Relaxed structures: P2/c ZnWO4(010) on P212121 ZnO2H2(101)

2 cells of ZnWO4(010) on 1 of ZnO2H2(101), with [001] along [010]; the film is strained by +4.2% and +2.9% in the plane and −3.2% along its normal. The learned potential PET-MAD placed the film on the substrate, for up to three pairs of terminations. DFT then relaxed up to 6 Å on each side of the interface, with the rest of the substrate held and the rest of the film rigid, and the same atoms of each slab alone.

The interface (40 H, 104 O, 16 W and 36 Zn atoms), relaxed in r2SCAN+rVV10:
196
Lattice="5.0583 0 0 0 9.6927 0 0 0 57.6" pbc="T T F"
H 1.984 3.234 7.22
O 2.198 3.789 7.973
H 0.927 6.08 8.296
H 3.516 3.274 8.697
O 0.616 5.95 9.201
O 4.232 2.949 9.33
Zn 0.814 3.902 9.256
H 4.161 6.852 9.374
O 3.476 7.531 9.576
Zn 1.813 6.942 10.36
Zn 4.251 9.026 10.392
O 0.998 8.716 10.818
H 1.654 9.452 10.851
Zn 3.349 2.59 10.972
O 1.656 3.541 11.054
O 3.11 0.611 11.177
H 0.972 3.171 11.651
H 1.82 5.033 11.761
O 1.919 5.982 12.052
H 3.195 0.452 12.159
O 4.488 2.946 12.545
H 0.79 8.555 12.551
H 4.367 3.884 12.821
H 3.418 5.786 12.931
O 4.11 5.451 13.55
O 0.611 8.35 13.496
Zn 0.749 6.387 13.567
O 3.472 0.198 13.775
H 4.183 9.197 13.762
Zn 4.326 1.922 14.188
Zn 1.797 9.424 14.635
O 0.943 1.455 15.047
H 1.654 2.149 15.06
Zn 3.261 4.916 15.234
O 3.106 2.969 15.314
O 1.586 5.893 15.278
H 0.875 5.545 15.879
H 1.83 7.408 15.962
H 3.228 2.738 16.274
O 1.953 8.349 16.261
H 0.699 1.259 16.698
O 4.482 5.34 16.712
H 4.359 6.281 17.01
H 3.404 8.144 17.093
O 0.576 1.028 17.658
O 4.115 7.796 17.694
Zn 0.732 8.773 17.738
H 4.183 1.847 17.912
O 3.472 2.541 17.925
Zn 4.326 4.265 18.337
Zn 1.797 2.074 18.784
O 0.943 3.798 19.197
H 1.654 4.492 19.21
Zn 3.261 7.258 19.383
O 1.586 8.236 19.427
O 3.106 5.311 19.464
H 0.875 7.888 20.028
H 1.83 0.058 20.112
O 1.953 0.999 20.41
H 3.228 5.08 20.424
H 0.699 3.602 20.847
O 4.482 7.683 20.861
H 3.404 0.794 21.243
H 4.359 8.624 21.159
O 4.115 0.446 21.844
O 0.576 3.371 21.808
Zn 0.732 1.423 21.888
H 4.183 4.19 22.062
O 3.472 4.884 22.075
Zn 4.326 6.608 22.487
Zn 1.797 4.417 22.934
O 0.911 6.113 23.394
H 1.615 6.802 23.4
Zn 3.296 9.587 23.548
O 1.586 0.816 23.552
O 3.108 7.636 23.639
H 0.916 0.438 24.162
H 1.929 2.386 24.207
O 2.158 3.309 24.466
H 3.152 7.414 24.591
O 4.466 0.168 25.097
H 3.738 3.05 25.233
H 0.521 6.104 25.174
H 4.491 1.142 25.332
O 4.474 2.687 25.781
Zn 0.948 3.859 25.91
O 0.357 5.776 26.087
H 3.86 6.609 26.414
O 3.158 7.295 26.496
Zn 4.145 8.959 26.786
O 2.287 3.97 27.286
Zn 1.56 6.613 27.384
Zn 3.689 2.67 27.63
O 0.595 8.34 27.911
O 3.655 0.74 28.044
H 4.563 4.809 27.966
H 1.286 9.012 27.95
H 1.767 4.031 28.105
O 4.913 4.032 28.422
H 2.802 0.586 28.485
O 1.676 5.98 29.273
O 1.321 0.778 29.607
O 3.121 8.183 29.7
O 2.789 3.128 29.816
Zn 4.77 9.269 29.878
Zn 4.466 4.224 30.283
W 2.27 6.942 30.637
W 2.115 1.824 30.816
O 3.801 5.841 31.085
O 0.675 7.897 31.082
O 3.71 0.903 31.168
O 0.516 2.92 31.23
O 1.294 5.809 32.217
O 1.236 0.937 32.417
O 3.127 2.994 32.443
O 3.224 7.866 32.362
W 4.787 6.857 32.718
W 4.692 2.021 32.834
Zn 2.232 4.494 33.494
Zn 2.251 9.247 33.537
O 4.074 5.605 33.796
O 0.484 8.043 33.821
O 4.018 0.708 33.873
O 0.41 3.214 33.902
O 1.526 0.764 35.164
O 2.954 3.225 35.168
O 1.526 5.61 35.164
O 2.954 8.071 35.168
Zn 4.764 4.42 35.502
Zn 4.764 9.266 35.502
W 2.236 1.994 36.258
W 2.236 6.841 36.258
O 3.82 0.971 36.669
O 0.653 3.02 36.664
O 3.82 5.817 36.669
O 0.653 7.866 36.664
O 1.291 0.972 37.866
O 3.183 3.021 37.87
O 1.291 5.819 37.866
O 3.183 7.867 37.87
W 4.765 1.997 38.277
W 4.765 6.843 38.277
Zn 2.236 4.42 39.033
Zn 2.236 9.267 39.033
O 4.056 0.765 39.371
O 0.426 3.226 39.367
O 4.056 5.612 39.371
O 0.426 8.072 39.367
O 1.526 0.764 40.673
O 2.954 3.225 40.677
O 1.526 5.61 40.673
O 2.954 8.071 40.677
Zn 4.764 4.42 41.011
Zn 4.764 9.266 41.011
W 2.236 1.994 41.767
W 2.236 6.841 41.767
O 3.82 0.971 42.179
O 0.653 3.02 42.174
O 3.82 5.817 42.179
O 0.653 7.866 42.174
O 1.291 0.972 43.375
O 3.183 3.021 43.379
O 1.291 5.819 43.375
O 3.183 7.867 43.379
W 4.765 1.997 43.786
W 4.765 6.843 43.786
Zn 2.236 4.42 44.542
Zn 2.236 9.267 44.542
O 4.056 0.765 44.88
O 0.426 3.226 44.876
O 4.056 5.612 44.88
O 0.426 8.072 44.876
O 1.514 0.752 46.175
O 2.966 3.237 46.178
O 1.514 5.598 46.175
O 2.966 8.083 46.178
Zn 4.764 4.418 46.538
Zn 4.764 9.264 46.538
W 2.239 1.994 47.242
W 2.239 6.84 47.242
O 3.801 0.977 47.677
O 0.675 3.011 47.674
O 3.801 5.823 47.677
O 0.675 7.858 47.674
O 1.26 0.955 48.876
O 3.217 3.035 48.877
O 1.26 5.801 48.876
O 3.217 7.881 48.877
W 4.767 1.995 49.366
W 4.767 6.841 49.366
Zn 2.227 4.41 49.768
Zn 2.227 9.256 49.768
O 3.881 0.83 50.37
O 0.6 3.159 50.37
O 3.881 5.676 50.37
O 0.6 8.005 50.37

The strained slab of P2/c ZnWO4(010) alone (64 O, 16 W and 16 Zn atoms), relaxed in r2SCAN+rVV10:
96
Lattice="5.0583 0 0 0 9.6927 0 0 0 34.56" pbc="T T F"
O 1.621 5.794 6.84
O 1.199 0.683 6.972
O 2.876 2.995 6.952
O 3.164 8.098 7.003
Zn 4.671 9.203 7.599
Zn 4.181 4.104 7.878
W 2.065 1.808 8.005
W 2.289 6.884 7.98
O 3.66 0.91 8.532
O 0.554 2.935 8.473
O 3.856 5.843 8.487
O 0.716 7.885 8.498
O 1.233 0.968 9.721
O 3.21 3.091 9.662
O 1.346 5.838 9.664
O 3.298 7.899 9.726
W 4.837 6.87 10.116
W 4.724 2.022 10.152
Zn 2.289 4.497 10.855
Zn 2.267 9.247 10.859
O 4.013 0.769 11.213
O 0.443 3.222 11.208
O 4.107 5.616 11.188
O 0.508 8.094 11.213
O 1.558 0.784 12.508
O 2.986 3.244 12.512
O 1.558 5.63 12.508
O 2.986 8.091 12.512
Zn 4.796 4.439 12.846
Zn 4.796 9.286 12.846
W 2.268 2.014 13.602
W 2.268 6.86 13.602
O 3.852 0.99 14.014
O 0.685 3.039 14.009
O 3.852 5.837 14.014
O 0.685 7.886 14.009
O 1.323 0.992 15.21
O 3.215 3.041 15.214
O 1.323 5.838 15.21
O 3.215 7.887 15.214
W 4.797 2.017 15.622
W 4.797 6.863 15.622
Zn 2.268 4.44 16.377
Zn 2.268 9.286 16.377
O 4.088 0.785 16.715
O 0.458 3.246 16.711
O 4.088 5.631 16.715
O 0.458 8.092 16.711
O 1.558 0.784 18.017
O 2.986 3.244 18.021
O 1.558 5.63 18.017
O 2.986 8.091 18.021
Zn 4.796 4.439 18.356
Zn 4.796 9.286 18.356
W 2.268 2.014 19.111
W 2.268 6.86 19.111
O 3.852 0.99 19.523
O 0.685 3.039 19.518
O 3.852 5.837 19.523
O 0.685 7.886 19.518
O 1.323 0.992 20.72
O 3.215 3.041 20.723
O 1.323 5.838 20.72
O 3.215 7.887 20.723
W 4.797 2.017 21.131
W 4.797 6.863 21.131
Zn 2.268 4.44 21.886
Zn 2.268 9.286 21.886
O 4.088 0.785 22.225
O 0.458 3.246 22.221
O 4.088 5.631 22.225
O 0.458 8.092 22.221
O 1.547 0.772 23.519
O 2.998 3.257 23.523
O 1.547 5.618 23.519
O 2.998 8.103 23.523
Zn 4.797 4.438 23.882
Zn 4.797 9.284 23.882
W 2.271 2.014 24.586
W 2.271 6.86 24.586
O 3.833 0.996 25.021
O 0.707 3.031 25.018
O 3.833 5.843 25.021
O 0.707 7.877 25.018
O 1.293 0.975 26.22
O 3.249 3.055 26.222
O 1.293 5.821 26.22
O 3.249 7.901 26.222
W 4.8 2.015 26.71
W 4.8 6.861 26.71
Zn 2.259 4.43 27.113
Zn 2.259 9.276 27.113
O 3.914 0.849 27.714
O 0.632 3.179 27.715
O 3.914 5.696 27.714
O 0.632 8.025 27.715
